Relaxed surfaces of CdH8C6PO3Cl (C2/c)

Miller indices refer to the conventional cell with roughly a = 25.0 Å, b = 5.9 Å, c = 13.9 Å, beta = 120.4°. A slab's termination, or an adsorbate's site, needn't be the most stable one. Unless it was free, the lattice is the bulk crystal's, which may come from another functional.

A (100) slab (24 C, 4 Cd, 4 Cl, 32 H, 12 O and 4 P atoms), relaxed in r2SCAN+rVV10:
80
Lattice="5.8206 0 0 0 13.7413 0 0 0 28.8731" pbc="T T F"
H 4.406 6.775 7.381
H 1.415 13.646 7.381
H 0.477 5.405 8.21
H 5.344 12.275 8.21
C 4.396 6.399 8.397
C 1.424 13.27 8.397
H 3.317 0.432 8.878
C 5.461 5.631 8.861
H 2.504 7.302 8.878
C 0.359 12.501 8.861
C 3.326 6.693 9.234
C 2.495 13.564 9.234
C 5.458 5.161 10.166
C 0.363 12.032 10.166
H 0.472 4.574 10.537
C 3.31 6.215 10.539
H 5.349 11.445 10.537
C 2.511 13.086 10.539
C 4.379 5.452 11.007
C 1.441 12.323 11.007
H 2.485 6.458 11.199
H 3.336 13.328 11.199
H 4.304 3.454 12.628
H 1.517 10.325 12.628
Cl 1.621 2.142 12.7
P 4.418 4.856 12.693
Cl 4.2 9.013 12.7
P 1.403 11.727 12.693
O 4.69 0.68 13.047
O 1.131 7.55 13.047
H 5.393 1.353 13.077
H 0.647 6.688 13.092
H 0.428 8.223 13.077
H 5.174 13.559 13.092
O 5.765 5.199 13.304
O 0.056 12.07 13.304
O 3.2 5.379 13.452
O 2.62 12.25 13.452
Cd 2.91 0.621 14.437
Cd 1.549 4.057 14.437
Cd 2.91 7.492 14.437
Cd 4.271 10.927 14.437
O 3.2 2.734 15.421
O 2.62 9.605 15.421
O 5.765 2.914 15.57
O 0.056 9.785 15.57
O 1.131 0.563 15.826
H 0.647 1.425 15.782
H 5.393 6.761 15.796
O 4.69 7.433 15.826
H 5.174 8.295 15.782
H 0.428 13.631 15.796
P 4.418 3.257 16.181
H 4.304 4.659 16.245
Cl 1.621 5.971 16.173
P 1.403 10.128 16.181
H 1.517 11.53 16.245
Cl 4.2 12.842 16.173
H 2.485 1.656 17.674
H 3.336 8.526 17.674
C 4.379 2.661 17.866
C 1.441 9.532 17.866
C 3.31 1.898 18.334
H 0.472 3.539 18.336
C 2.511 8.768 18.334
H 5.349 10.41 18.336
C 5.458 2.952 18.707
C 0.363 9.823 18.707
C 3.326 1.42 19.639
C 2.495 8.291 19.639
H 2.504 0.811 19.995
C 5.461 2.482 20.012
H 3.317 7.681 19.995
C 0.359 9.353 20.012
C 4.396 1.714 20.476
C 1.424 8.585 20.476
H 0.477 2.708 20.663
H 5.344 9.579 20.663
H 4.406 1.338 21.492
H 1.415 8.209 21.492
